Relaxed structures from a DFT study of WCl5 adsorbed on hydroxylated α-Al2O3(0001), with 15.3 bridging OH per nm²

They can include metastable forms and reference structures, such as a clean host or a free molecule. Learned potentials proposed many of the starting structures, and made any amorphous part.

A slab (Al49Cl5H21O84W, net moment 1 μB), relaxed in r2SCAN+rVV10 with the first 35 atoms held:
160
Lattice="12.5758 0 0 -6.2879 10.891 0 0 0 28" pbc="T T F"
Al 0.001 0 5
Al 8.085 1.556 5
Al 3.594 3.112 5
Al -0.897 4.668 5
Al 7.187 6.224 5
Al 2.696 7.78 5
Al -1.796 9.335 5
O 11.002 0.59 5.137
O 1.299 1.069 5.137
O 3.871 1.453 5.137
O 6.511 2.146 5.137
O 9.383 2.625 5.137
O -0.621 3.009 5.137
O 2.019 3.702 5.137
O 4.892 4.181 5.137
O 7.464 4.565 5.137
O -2.472 5.258 5.137
O 0.401 5.737 5.137
O 2.972 6.121 5.137
O 5.612 6.814 5.137
O -4.091 7.293 5.137
O -1.519 7.677 5.137
O 1.121 8.369 5.137
O 3.994 8.848 5.137
O 6.565 9.233 5.137
O -3.37 9.925 5.137
O -0.498 10.404 5.137
O 2.074 10.789 5.137
Al 5.391 1.038 6.002
Al 0.899 2.594 6.002
Al 8.984 4.149 6.002
Al 4.492 5.705 6.002
Al 0.001 7.261 6.002
Al -4.49 8.817 6.002
Al 3.594 10.373 6.002
Al 2.695 0.519 6.279
Al 10.779 2.075 6.281
Al 6.291 3.631 6.284
Al 1.798 5.191 6.282
Al -2.694 6.741 6.277
Al 5.389 8.299 6.279
Al 0.901 9.855 6.281
O 4.269 0.071 7.293
O 6.787 0.56 7.274
O 9.599 0.934 7.277
O -0.213 1.624 7.279
O 2.301 2.124 7.289
O 5.097 2.482 7.292
O 7.868 3.177 7.276
O 10.385 3.671 7.275
O 0.622 4.046 7.29
O 3.368 4.734 7.292
O 5.888 5.226 7.277
O 8.7 5.598 7.275
O -1.11 6.289 7.278
O 1.401 6.786 7.278
O 4.21 7.158 7.275
O 6.971 7.842 7.28
O -3.09 8.33 7.263
O -0.28 8.711 7.274
O 2.481 9.403 7.28
O 4.994 9.894 7.275
O -4.776 10.27 7.276
Al -0.901 4.671 8.149
Al -1.789 9.318 8.14
Al 6.283 10.889 8.148
Al 8.085 1.556 8.152
Al 3.594 3.121 8.164
Al 7.189 6.214 8.157
Al 2.7 7.786 8.155
Al 5.393 1.039 8.617
Al 0.892 2.607 8.611
Al 8.983 4.153 8.611
Al 4.497 5.72 8.615
Al 0.008 7.264 8.616
Al -4.508 8.787 8.593
Al 3.591 10.378 8.618
O 2.973 6.364 9.449
O -3.181 9.763 9.414
O 8.356 0.126 9.46
O 11.195 0.485 9.46
O 1.128 0.989 9.458
O 3.825 1.694 9.519
O 6.694 2.04 9.455
O 9.194 2.522 9.457
O -0.624 3.234 9.466
O 4.713 4.072 9.45
O 7.465 4.791 9.456
O -2.28 5.149 9.458
O 0.225 5.629 9.466
O 5.804 6.715 9.464
O 8.306 7.179 9.46
O -1.51 7.896 9.465
O 1.308 8.266 9.47
O 3.818 8.755 9.471
O 6.581 9.472 9.466
O -0.685 10.295 9.454
O 2.193 3.563 9.551
Al 2.708 0.412 10.241
Al 10.756 2.077 10.387
Al 6.315 3.638 10.397
Al 1.809 5.225 10.384
Al -2.684 6.742 10.399
Al 5.407 8.315 10.407
Al 0.902 9.861 10.404
Al -0.014 0.051 10.732
Al 8.056 1.578 10.726
Al -0.915 4.683 10.712
Al 7.174 6.248 10.732
Al 2.682 7.821 10.734
Al -1.801 9.356 10.721
Al 3.64 3.194 10.759
O 4.024 0.039 11.507
O 5.145 2.661 11.544
O 3.201 4.743 11.548
O -4.721 10.624 11.53
O 6.909 0.459 11.577
H 4.771 0.657 11.58
O 9.592 1.096 11.557
O -0.478 1.552 11.619
O 7.67 3.102 11.614
O -2.053 3.571 11.594
O 0.644 4.202 11.6
O 6.029 5.125 11.569
H 3.934 5.378 11.622
O 8.719 5.777 11.56
O -1.306 6.203 11.618
O 1.539 6.685 11.602
O 4.225 7.346 11.571
O 6.781 7.775 11.623
O -2.957 8.249 11.585
O -0.283 8.901 11.582
O 2.268 9.335 11.627
O 5.176 9.798 11.614
H 0.176 2.251 11.716
H 8.421 3.716 11.656
H -0.561 6.825 11.659
H 7.555 8.36 11.663
H 3.003 9.969 11.667
H 1.783 3.017 12.229
O 2.563 2.434 12.412
H 7.162 0.256 12.48
H 9.785 1.297 12.473
H 5.313 2.797 12.481
H -1.751 3.332 12.474
H 0.662 4.556 12.504
H 6.213 4.886 12.48
H 8.893 5.944 12.485
H 1.872 6.414 12.463
H 4.389 7.543 12.494
H -2.666 8.024 12.471
H -0.111 9.115 12.499
H 5.521 9.559 12.478
H -4.523 10.793 12.46
Cl 4.621 0.921 14.265
Cl 4.347 4.168 14.338
W 2.839 2.372 14.414
Cl 1.345 0.552 14.506
Cl 1.003 3.897 14.546
Cl 2.908 2.414 16.686

A slab (Al49Cl5H21O84W, net moment 1 μB), relaxed in r2SCAN+rVV10 with the first 35 atoms held:
160
Lattice="12.5758 0 0 -6.2879 10.891 0 0 0 28" pbc="T T F"
Al 0.001 0 5
Al 8.085 1.556 5
Al 3.594 3.112 5
Al -0.897 4.668 5
Al 7.187 6.224 5
Al 2.696 7.78 5
Al -1.796 9.335 5
O 11.002 0.59 5.137
O 1.299 1.069 5.137
O 3.871 1.453 5.137
O 6.511 2.146 5.137
O 9.383 2.625 5.137
O -0.621 3.009 5.137
O 2.019 3.702 5.137
O 4.892 4.181 5.137
O 7.464 4.565 5.137
O -2.472 5.258 5.137
O 0.401 5.737 5.137
O 2.972 6.121 5.137
O 5.612 6.814 5.137
O -4.091 7.293 5.137
O -1.519 7.677 5.137
O 1.121 8.369 5.137
O 3.994 8.848 5.137
O 6.565 9.233 5.137
O -3.37 9.925 5.137
O -0.498 10.404 5.137
O 2.074 10.789 5.137
Al 5.391 1.038 6.002
Al 0.899 2.594 6.002
Al 8.984 4.149 6.002
Al 4.492 5.705 6.002
Al 0.001 7.261 6.002
Al -4.49 8.817 6.002
Al 3.594 10.373 6.002
Al 2.694 0.515 6.282
Al 10.779 2.072 6.282
Al 6.293 3.631 6.281
Al 1.796 5.189 6.277
Al -2.697 6.743 6.279
Al 5.391 8.3 6.284
Al 0.901 9.855 6.278
O 4.278 0.068 7.279
O 6.79 0.558 7.276
O 9.6 0.93 7.277
O -0.212 1.623 7.282
O 2.297 2.125 7.29
O 5.113 2.496 7.285
O 7.87 3.174 7.281
O 10.381 3.667 7.273
O 0.623 4.047 7.292
O 3.382 4.726 7.284
O 5.886 5.217 7.29
O 8.696 5.596 7.279
O -1.124 6.291 7.267
O 1.398 6.783 7.272
O 4.207 7.151 7.277
O 6.971 7.844 7.279
O -3.094 8.34 7.274
O -0.288 8.714 7.277
O 2.477 9.4 7.275
O 4.995 9.894 7.277
O -4.773 10.271 7.277
Al 3.604 3.11 8.132
Al -0.918 4.668 8.142
Al 2.695 7.784 8.149
Al 8.094 1.549 8.155
Al 7.191 6.223 8.158
Al -1.806 9.337 8.155
Al -6.284 10.888 8.16
Al 5.407 1.021 8.611
Al 0.894 2.589 8.62
Al 8.973 4.141 8.619
Al 4.502 5.711 8.618
Al -0.019 7.291 8.591
Al -4.494 8.813 8.616
Al 3.599 10.367 8.618
O 3.869 1.664 9.438
O 0.162 5.648 9.414
O 2.965 6.309 9.442
O 8.364 0.11 9.463
O 11.193 0.478 9.466
O 1.122 0.967 9.466
O 6.702 2.028 9.46
O 9.205 2.51 9.464
O -0.617 3.237 9.464
O 2.244 3.632 9.516
O 4.687 4.095 9.545
O 7.455 4.781 9.473
O -2.298 5.134 9.468
O 5.81 6.698 9.46
O 8.303 7.178 9.46
O -1.529 7.898 9.459
O 1.313 8.237 9.462
O 3.813 8.728 9.45
O 6.571 9.461 9.464
O -3.185 9.81 9.464
O -0.674 10.285 9.465
Al 1.688 5.236 10.238
Al 2.693 0.494 10.409
Al 10.786 2.067 10.402
Al 6.323 3.615 10.408
Al -2.699 6.731 10.397
Al 5.407 8.304 10.405
Al 0.917 9.829 10.4
Al 12.557 0.02 10.741
Al 8.074 1.555 10.729
Al 3.634 3.022 10.681
Al -0.925 4.673 10.729
Al 7.163 6.249 10.732
Al 2.722 7.775 10.733
Al -1.807 9.343 10.727
O 5.147 2.635 11.544
O 0.684 4.238 11.515
O 1.675 6.552 11.538
O 4.267 7.325 11.505
O 6.939 0.425 11.6
O 9.614 1.095 11.568
O -0.415 1.55 11.62
O 2.451 2.033 11.557
O 7.679 3.087 11.612
O -2.032 3.553 11.619
O 6.034 5.108 11.649
O 8.698 5.759 11.569
O -1.315 6.201 11.611
H -0.6 6.857 11.644
O 6.783 7.773 11.613
O -2.947 8.218 11.595
O -0.266 8.842 11.567
O 2.272 9.284 11.621
O 5.134 9.788 11.598
O -4.763 10.454 11.582
O -2.217 10.863 11.612
H 4.822 0.584 11.674
H 0.337 2.165 11.653
H 8.435 3.695 11.663
H 7.542 8.377 11.656
H 3.032 9.887 11.684
H 4.523 5.028 12.147
H 0.802 4.498 12.438
H 7.265 0.187 12.471
H 9.783 1.299 12.488
H 2.641 1.876 12.493
H 5.34 2.734 12.486
H -1.684 3.289 12.475
H 6.42 4.818 12.49
H 8.855 5.971 12.49
H 1.694 6.388 12.489
H 4.415 7.328 12.459
H -2.632 7.973 12.468
H -0.096 9.075 12.48
H 5.419 9.493 12.466
H -4.588 10.67 12.499
O 3.67 4.62 12.557
Cl 1.354 5.41 14.426
Cl 2.728 2.375 14.549
Cl 5.791 3.684 14.48
W 3.582 4.57 14.464
Cl 4.464 6.769 14.519
Cl 3.599 4.624 16.749

A slab (Al49Cl5H21O84W, net moment 1 μB), relaxed in r2SCAN+rVV10 with the first 35 atoms held:
160
Lattice="12.5758 0 0 -6.2879 10.891 0 0 0 28" pbc="T T F"
Al 0.001 0 5
Al 8.085 1.556 5
Al 3.594 3.112 5
Al -0.897 4.668 5
Al 7.187 6.224 5
Al 2.696 7.78 5
Al -1.796 9.335 5
O 11.002 0.59 5.137
O 1.299 1.069 5.137
O 3.871 1.453 5.137
O 6.511 2.146 5.137
O 9.383 2.625 5.137
O -0.621 3.009 5.137
O 2.019 3.702 5.137
O 4.892 4.181 5.137
O 7.464 4.565 5.137
O -2.472 5.258 5.137
O 0.401 5.737 5.137
O 2.972 6.121 5.137
O 5.612 6.814 5.137
O -4.091 7.293 5.137
O -1.519 7.677 5.137
O 1.121 8.369 5.137
O 3.994 8.848 5.137
O 6.565 9.233 5.137
O -3.37 9.925 5.137
O -0.498 10.404 5.137
O 2.074 10.789 5.137
Al 5.391 1.038 6.002
Al 0.899 2.594 6.002
Al 8.984 4.149 6.002
Al 4.492 5.705 6.002
Al 0.001 7.261 6.002
Al -4.49 8.817 6.002
Al 3.594 10.373 6.002
Al 2.695 0.521 6.277
Al 10.777 2.076 6.279
Al 6.29 3.632 6.284
Al 1.799 5.188 6.279
Al -2.695 6.738 6.282
Al 5.39 8.296 6.282
Al 0.903 9.854 6.281
O 4.28 0.059 7.284
O 6.785 0.55 7.29
O 9.594 0.928 7.279
O -0.225 1.624 7.267
O 2.296 2.115 7.272
O 5.106 2.484 7.277
O 7.869 3.176 7.279
O 10.38 3.672 7.274
O 0.61 4.047 7.277
O 3.376 4.732 7.275
O 5.893 5.227 7.277
O 8.7 5.603 7.277
O -1.112 6.292 7.279
O 1.4 6.782 7.277
O 4.21 7.154 7.277
O 6.975 7.847 7.282
O -3.093 8.349 7.29
O -0.277 8.72 7.285
O 2.48 9.397 7.281
O 4.991 9.89 7.273
O -4.767 10.27 7.293
Al 12.557 0.001 8.142
Al 3.594 3.116 8.149
Al -1.786 9.334 8.132
Al 8.089 1.556 8.158
Al -0.908 4.669 8.156
Al 7.19 6.221 8.16
Al 2.704 7.773 8.155
Al 5.4 1.044 8.618
Al 0.879 2.624 8.591
Al 8.98 4.146 8.616
Al 4.497 5.7 8.618
Al 0.017 7.244 8.611
Al -4.496 8.812 8.62
Al 3.583 10.365 8.619
O 1.06 0.981 9.414
O 3.863 1.642 9.442
O -1.522 7.887 9.438
O 8.353 0.114 9.474
O 11.176 0.466 9.468
O 6.708 2.03 9.461
O 9.201 2.511 9.46
O -0.631 3.23 9.459
O 2.211 3.57 9.461
O 4.712 4.061 9.45
O 7.469 4.794 9.465
O -2.287 5.143 9.464
O 0.224 5.618 9.465
O 2.974 6.333 9.463
O 5.804 6.701 9.466
O 8.308 7.191 9.467
O 1.313 8.251 9.46
O 3.816 8.734 9.464
O 6.57 9.461 9.464
O -3.146 9.855 9.517
O -0.702 10.319 9.545
Al 2.586 0.569 10.238
Al 10.775 2.064 10.397
Al 6.305 3.637 10.405
Al 1.815 5.161 10.399
Al -2.697 6.717 10.409
Al 5.396 8.29 10.402
Al 0.933 9.838 10.408
Al 12.549 0.006 10.73
Al 8.06 1.581 10.732
Al 3.621 3.109 10.732
Al -0.909 4.676 10.727
Al 7.168 6.244 10.742
Al 2.684 7.778 10.729
Al -1.756 9.245 10.682
O 2.573 1.887 11.537
O 5.164 2.659 11.506
O -0.242 8.858 11.543
O -4.706 10.463 11.517
O 9.596 1.091 11.569
O -0.417 1.533 11.611
H 0.297 2.191 11.644
O 7.681 3.106 11.614
O -2.049 3.55 11.595
O 0.632 4.174 11.567
O 3.17 4.617 11.621
O 6.032 5.121 11.598
O 8.711 5.787 11.582
O -1.319 6.196 11.612
O 1.549 6.649 11.6
O 4.224 7.318 11.568
O 6.771 7.774 11.621
O -2.938 8.256 11.558
O 2.289 9.31 11.612
O 5.154 9.777 11.619
O 6.933 0.439 11.651
H 8.44 3.709 11.657
H 3.929 5.221 11.685
H -0.568 6.807 11.674
H 7.522 8.39 11.653
H 3.046 9.918 11.662
H 5.426 0.357 12.146
H -4.589 10.727 12.44
H 7.32 0.148 12.491
H 9.754 1.303 12.49
H 2.591 1.725 12.488
H 5.317 2.66 12.458
H -1.735 3.305 12.468
H 0.803 4.406 12.481
H 6.317 4.826 12.466
H 8.887 6.003 12.499
H 1.874 6.41 12.471
H 4.394 7.52 12.488
H -2.751 8.101 12.494
H -0.05 8.954 12.485
H 5.5 9.512 12.475
O -1.717 10.842 12.556
Cl 2.264 0.776 14.427
Cl 5.394 2.091 14.516
Cl -2.7 8.616 14.548
Cl 0.388 9.88 14.479
W -1.807 10.796 14.462
Cl -1.79 10.85 16.747

A slab (Al49Cl5H21O84W, net moment 1 μB), relaxed in r2SCAN+rVV10 with the first 35 atoms held:
160
Lattice="12.5758 0 0 -6.2879 10.891 0 0 0 28" pbc="T T F"
Al 0.001 0 5
Al 8.085 1.556 5
Al 3.594 3.112 5
Al -0.897 4.668 5
Al 7.187 6.224 5
Al 2.696 7.78 5
Al -1.796 9.335 5
O 11.002 0.59 5.137
O 1.299 1.069 5.137
O 3.871 1.453 5.137
O 6.511 2.146 5.137
O 9.383 2.625 5.137
O -0.621 3.009 5.137
O 2.019 3.702 5.137
O 4.892 4.181 5.137
O 7.464 4.565 5.137
O -2.472 5.258 5.137
O 0.401 5.737 5.137
O 2.972 6.121 5.137
O 5.612 6.814 5.137
O -4.091 7.293 5.137
O -1.519 7.677 5.137
O 1.121 8.369 5.137
O 3.994 8.848 5.137
O 6.565 9.233 5.137
O -3.37 9.925 5.137
O -0.498 10.404 5.137
O 2.074 10.789 5.137
Al 5.391 1.038 6.002
Al 0.899 2.594 6.002
Al 8.984 4.149 6.002
Al 4.492 5.705 6.002
Al 0.001 7.261 6.002
Al -4.49 8.817 6.002
Al 3.594 10.373 6.002
Al 2.695 0.52 6.276
Al 10.779 2.076 6.281
Al 6.291 3.632 6.284
Al 1.797 5.191 6.283
Al -2.694 6.739 6.278
Al 5.387 8.298 6.28
Al 0.903 9.854 6.281
O 4.27 0.07 7.295
O 6.787 0.559 7.276
O 9.599 0.933 7.277
O -0.215 1.624 7.273
O 2.304 2.122 7.283
O 5.097 2.482 7.293
O 7.869 3.177 7.274
O 10.384 3.674 7.273
O 0.623 4.047 7.288
O 3.369 4.736 7.29
O 5.887 5.226 7.278
O 8.699 5.6 7.275
O -1.111 6.292 7.279
O 1.402 6.787 7.279
O 4.209 7.158 7.279
O 6.971 7.84 7.28
O -3.09 8.329 7.264
O -0.278 8.713 7.276
O 2.481 9.402 7.282
O 4.994 9.892 7.276
O -4.774 10.268 7.276
Al 12.568 -0.001 8.144
Al -1.785 9.314 8.136
Al 8.09 1.558 8.152
Al 3.59 3.126 8.162
Al -0.901 4.673 8.157
Al 7.187 6.21 8.158
Al 2.7 7.783 8.162
Al 5.404 1.042 8.609
Al 0.888 2.616 8.607
Al 8.988 4.154 8.612
Al 4.492 5.721 8.622
Al 0.01 7.26 8.62
Al -4.514 8.78 8.588
Al 3.592 10.377 8.621
O 1.125 0.986 9.431
O 6.704 2.042 9.447
O -3.174 9.756 9.414
O 8.358 0.125 9.463
O 11.197 0.486 9.461
O 3.828 1.686 9.513
O 9.201 2.522 9.456
O -0.631 3.239 9.452
O 2.206 3.554 9.535
O 4.713 4.072 9.454
O 7.467 4.794 9.456
O -2.283 5.151 9.462
O 0.221 5.631 9.465
O 2.969 6.355 9.463
O 5.803 6.714 9.468
O 8.305 7.18 9.462
O -1.51 7.9 9.469
O 1.307 8.267 9.474
O 3.818 8.752 9.476
O 6.583 9.472 9.465
O -0.693 10.302 9.468
Al 2.697 0.411 10.171
Al 10.773 2.087 10.391
Al 6.324 3.644 10.392
Al 1.793 5.204 10.408
Al -2.688 6.741 10.398
Al 5.408 8.318 10.413
Al 0.907 9.86 10.409
Al -0.011 0.061 10.73
Al 8.07 1.581 10.723
Al -0.913 4.691 10.732
Al 7.17 6.248 10.737
Al 2.683 7.811 10.743
Al -1.805 9.348 10.722
Al 3.639 3.193 10.758
O 4.05 0.08 11.532
H 4.873 0.609 11.504
O 5.168 2.678 11.513
O 0.637 4.2 11.547
O -4.695 10.665 11.502
O 6.903 0.471 11.569
O 9.605 1.098 11.558
O -0.439 1.575 11.602
O 7.681 3.104 11.61
O -2.053 3.572 11.603
O 3.173 4.697 11.58
O 6.029 5.126 11.579
O 8.717 5.785 11.561
O -1.321 6.22 11.619
O 1.537 6.686 11.606
O 4.229 7.349 11.578
O 6.785 7.779 11.625
O -2.97 8.268 11.591
O -0.29 8.917 11.591
O 2.266 9.334 11.629
O 5.193 9.806 11.619
H 0.243 2.255 11.707
H 8.44 3.709 11.657
H 3.911 5.321 11.678
H -0.562 6.824 11.666
H 7.571 8.348 11.659
H 3 9.97 11.674
H 3.287 1.255 12.354
H 7.114 0.288 12.487
H 9.788 1.305 12.475
O 2.855 2.149 12.527
H 5.364 2.652 12.455
H -1.721 3.32 12.47
H 0.781 4.312 12.494
H 6.242 4.862 12.477
H 8.9 5.933 12.488
H 1.829 6.413 12.48
H 4.391 7.535 12.503
H -2.68 8.03 12.476
H -0.112 9.108 12.511
H 5.525 9.565 12.487
H -4.517 10.692 12.455
Cl 5.054 1.365 14.413
Cl 1.918 0.139 14.524
W 2.888 2.334 14.488
Cl 0.757 3.319 14.48
Cl 3.878 4.429 14.459
Cl 2.914 2.242 16.758

A slab (Al49Cl5H21O84W, net moment 1 μB), relaxed in r2SCAN+rVV10 with the first 35 atoms held:
160
Lattice="12.5758 0 0 -6.2879 10.891 0 0 0 28" pbc="T T F"
Al 0.001 0 5
Al 8.085 1.556 5
Al 3.594 3.112 5
Al -0.897 4.668 5
Al 7.187 6.224 5
Al 2.696 7.78 5
Al -1.796 9.335 5
O 11.002 0.59 5.137
O 1.299 1.069 5.137
O 3.871 1.453 5.137
O 6.511 2.146 5.137
O 9.383 2.625 5.137
O -0.621 3.009 5.137
O 2.019 3.702 5.137
O 4.892 4.181 5.137
O 7.464 4.565 5.137
O -2.472 5.258 5.137
O 0.401 5.737 5.137
O 2.972 6.121 5.137
O 5.612 6.814 5.137
O -4.091 7.293 5.137
O -1.519 7.677 5.137
O 1.121 8.369 5.137
O 3.994 8.848 5.137
O 6.565 9.233 5.137
O -3.37 9.925 5.137
O -0.498 10.404 5.137
O 2.074 10.789 5.137
Al 5.391 1.038 6.002
Al 0.899 2.594 6.002
Al 8.984 4.149 6.002
Al 4.492 5.705 6.002
Al 0.001 7.261 6.002
Al -4.49 8.817 6.002
Al 3.594 10.373 6.002
Al 2.695 0.522 6.276
Al 10.779 2.077 6.281
Al 6.29 3.631 6.284
Al 1.798 5.191 6.284
Al -2.694 6.739 6.276
Al 5.386 8.298 6.281
Al 0.904 9.854 6.281
O 4.269 0.068 7.292
O 6.79 0.559 7.272
O 9.602 0.933 7.278
O -0.213 1.624 7.277
O 2.303 2.123 7.285
O 5.099 2.482 7.291
O 7.868 3.177 7.275
O 10.381 3.675 7.271
O 0.621 4.048 7.288
O 3.368 4.735 7.292
O 5.885 5.225 7.278
O 8.694 5.6 7.275
O -1.112 6.291 7.277
O 1.402 6.787 7.279
O 4.208 7.159 7.28
O 6.968 7.843 7.283
O -3.091 8.327 7.262
O -0.278 8.71 7.272
O 2.484 9.402 7.283
O 4.998 9.892 7.28
O -4.776 10.269 7.279
Al 12.572 0.002 8.148
Al -1.784 9.312 8.13
Al 8.09 1.557 8.151
Al 3.594 3.126 8.171
Al -0.904 4.674 8.155
Al 7.181 6.21 8.157
Al 2.701 7.783 8.164
Al 5.407 1.038 8.608
Al 0.888 2.621 8.609
Al 8.979 4.155 8.61
Al 4.488 5.717 8.626
Al 0.013 7.26 8.618
Al -4.515 8.78 8.585
Al 3.596 10.376 8.621
O 1.137 0.992 9.447
O -0.638 3.244 9.447
O -3.182 9.746 9.408
O -0.679 10.29 9.445
O 8.362 0.125 9.461
O 11.202 0.489 9.462
O 3.837 1.695 9.499
O 6.698 2.036 9.45
O 9.193 2.523 9.454
O 2.199 3.556 9.542
O 4.702 4.071 9.462
O 7.456 4.787 9.456
O -2.29 5.156 9.457
O 0.216 5.634 9.464
O 2.968 6.358 9.465
O 5.8 6.716 9.469
O 8.297 7.179 9.461
O -1.512 7.898 9.466
O 1.312 8.267 9.472
O 3.826 8.756 9.482
O 6.598 9.48 9.489
Al 2.74 0.416 10.155
Al 10.76 2.097 10.381
Al 6.299 3.626 10.396
Al 1.788 5.206 10.414
Al -2.698 6.745 10.386
Al 5.416 8.323 10.421
Al 0.912 9.858 10.405
Al -0.008 0.085 10.733
Al 8.062 1.576 10.726
Al -0.923 4.704 10.729
Al 7.156 6.226 10.73
Al 2.686 7.809 10.746
Al -1.784 9.351 10.71
Al 3.604 3.183 10.79
O 4.035 0.033 11.475
O 5.138 2.643 11.531
O 0.617 4.205 11.545
O 6.914 0.457 11.574
H 4.772 0.656 11.588
O 9.605 1.101 11.555
O -0.449 1.611 11.586
O 7.665 3.097 11.612
O 10.502 3.587 11.593
O 3.175 4.717 11.588
O 6.018 5.109 11.573
O 8.711 5.791 11.553
O -1.336 6.236 11.615
O 1.533 6.688 11.605
O 4.237 7.361 11.581
O 6.789 7.759 11.633
O -2.989 8.291 11.596
O -0.281 8.899 11.586
O 2.272 9.333 11.628
O 5.226 9.819 11.632
O -4.678 10.848 11.57
H 0.196 2.333 11.66
H 8.42 3.707 11.652
H 3.918 5.34 11.653
H -0.574 6.839 11.662
H 7.62 8.258 11.65
H 3.001 9.974 11.67
H 2.145 1.462 12.296
H -4.313 10.291 12.263
H 7.144 0.264 12.485
H 9.79 1.311 12.471
O 2.646 2.297 12.471
H 5.304 2.762 12.471
H -1.752 3.339 12.464
H 0.784 4.33 12.493
H 6.208 4.861 12.48
H 8.901 5.908 12.483
H 1.802 6.406 12.484
H 4.392 7.527 12.511
H -2.656 8.016 12.456
H -0.115 9.123 12.502
H 5.531 9.59 12.513
Cl 4.471 4.075 14.281
Cl 4.541 0.799 14.435
Cl 1.191 0.745 14.542
W 2.846 2.404 14.467
Cl 1.179 4.107 14.542
Cl 2.926 2.456 16.738
